Relaxed surfaces of NbScO4 (Pnc2)

Miller indices refer to the conventional cell with roughly a = 5.1 Å, b = 4.7 Å, c = 5.7 Å. A slab's termination, or an adsorbate's site, needn't be the most stable one. Unless it was free, the lattice is the bulk crystal's, which may come from another functional.

A (001) slab (4 Nb, 16 O and 4 Sc atoms), relaxed in r2SCAN with the first 12 atoms held:
24
Lattice="4.8128 0 0 0 5.1045 0 0 0 25.0575" pbc="T T F"
O 1.154 0.832 10.302
O 3.659 4.272 10.302
Sc 0 2.552 10.678
Nb 2.406 0 11.438
O 3.425 1.587 11.903
O 1.388 3.517 11.903
O 1.252 0.832 13.155
O 3.56 4.272 13.155
Sc 2.406 2.552 13.53
Nb 0 0 14.29
O 3.795 1.587 14.755
O 1.018 3.517 14.755
O 1.168 0.971 7.466
O 3.645 4.133 7.466
Sc 2.406 2.552 8.025
Nb 0 0 8.518
O 3.756 1.583 9.048
O 1.057 3.522 9.048
O 1.129 0.953 15.911
O 3.684 4.151 15.911
Sc 0 2.552 16.485
Nb 2.406 0 16.887
O 3.467 1.304 17.649
O 1.346 3.8 17.649

A (010) slab (6 Nb, 24 O and 6 Sc atoms), relaxed in r2SCAN:
36
Lattice="5.1045 0 0 0 5.7048 0 0 0 29.437" pbc="T T F"
O 0.692 0.482 7.362
O 4.049 2.758 7.748
Nb 0.051 1.509 8.585
Sc 2.84 3.876 8.921
O 1.658 2.298 9.456
O 4.008 0.283 9.671
O 1.467 5.146 10.037
O 4.173 3.273 10.24
Sc 2.559 1.066 11.017
Nb 5.063 4.649 11.145
O 0.779 0.76 12.147
O 3.468 5.184 12.138
O 0.821 3.547 12.395
O 3.45 2.238 12.556
Nb 5.072 1.804 13.508
Sc 2.536 3.902 13.538
O 1.543 2.276 14.555
O 4.261 3.503 14.67
O 4.261 0.65 14.767
O 1.543 5.129 14.882
Sc 2.536 1.049 15.899
Nb 5.072 4.656 15.929
O 3.45 5.09 16.881
O 0.821 0.695 17.042
O 3.468 2.332 17.299
O 0.779 3.613 17.29
Nb 5.063 1.797 18.292
Sc 2.559 3.918 18.42
O 4.173 0.42 19.197
O 1.467 2.293 19.4
O 4.008 3.136 19.766
O 1.658 5.15 19.981
Sc 2.84 1.024 20.516
Nb 0.051 4.362 20.851
O 4.049 5.611 21.689
O 0.692 3.334 22.074

A (111) slab (8 Nb, 32 O and 8 Sc atoms), relaxed in r2SCAN with the first 21 atoms held:
48
Lattice="7.0156 0 0 3.3016 6.6938 0 0 0 27.5127" pbc="T T F"
O 10.131 6.506 11.407
Sc 3.508 3.3 11.894
Sc 5.159 6.647 11.894
O 7.202 6.149 11.988
O 5.162 4.526 12.238
Nb 5.365 0.601 12.292
Nb 7.016 3.948 12.292
O 8.869 4.162 12.831
O 6.762 2.205 12.961
O 3.968 1.924 13.419
O 1.607 0.123 13.96
O 5.821 0.04 14.094
O 6.829 4.674 14.392
Sc 7.222 1.469 14.878
Sc 8.873 4.815 14.878
O 3.9 4.317 14.972
O 1.861 2.695 15.222
Nb 3.714 2.116 15.276
Nb 5.365 5.463 15.276
O 5.567 2.33 15.816
O 3.46 0.373 15.945
O 4.676 5.036 7.792
O 7.929 3.61 8.009
O 3.277 1.72 8.416
Sc 6.877 5.09 8.839
O 8.564 6.227 8.848
O 7.322 1.111 8.89
Sc 5.218 1.472 9.018
Nb 3.673 5.702 9.119
Nb 1.768 2.444 9.214
O 3.057 4.06 9.927
O 5.351 5.969 9.975
O 7.198 3.793 10.415
O 4.916 1.921 10.911
O 2.097 1.882 11.079
O 0.621 0.059 16.369
O 8.527 5.09 16.826
O 5.801 4.909 17.089
O 3.533 2.834 17.46
Sc 5.552 2.925 17.748
O 7.627 2.459 17.996
Sc 7.133 6.379 18.058
Nb 0.433 0.203 18.234
Nb 8.92 3.892 18.16
O 5.586 0.898 18.443
O 3.394 5.172 18.844
O 2.139 0.427 18.912
O 7.782 4.855 19.267

A (110) slab (6 Nb, 24 O and 6 Sc atoms), relaxed in r2SCAN with the first 12 atoms held:
36
Lattice="5.7048 0 0 0 7.0156 0 0 0 24.3429" pbc="T T F"
O 0.645 3.9 10.952
O 3.497 3.968 11.023
Sc 1.02 1.857 11.292
Nb 1.78 5.365 11.292
O 0.645 6.829 11.633
O 3.497 6.762 11.561
O 5.097 1.853 12.695
Nb 4.633 0 13.043
O 2.245 2.107 12.964
Sc 3.873 3.508 13.043
O 2.245 4.908 13.122
O 5.097 5.162 13.391
O 0.658 0.409 7.449
O 3.286 0.863 7.532
O 0.653 3.491 7.845
Nb 1.749 1.81 7.987
Sc 1.049 5.486 7.977
O 3.304 3.468 8.138
O 5.098 5.527 9.065
Sc 3.927 0.211 9.37
Nb 4.532 3.661 9.434
O 2.288 5.811 9.449
O 2.23 1.498 9.755
O 5.146 1.85 9.758
O 0.631 0.244 14.45
O 3.468 0.239 14.507
Nb 1.715 1.772 14.838
Sc 1.18 5.289 14.884
O 3.454 2.959 14.977
O 0.526 3.264 15.279
Nb 4.448 3.88 16.327
O 2.831 5.18 16.303
O 5.405 5.585 16.425
Sc 3.762 6.895 16.434
O 2.205 1.145 16.52
O 4.475 2.874 17.727
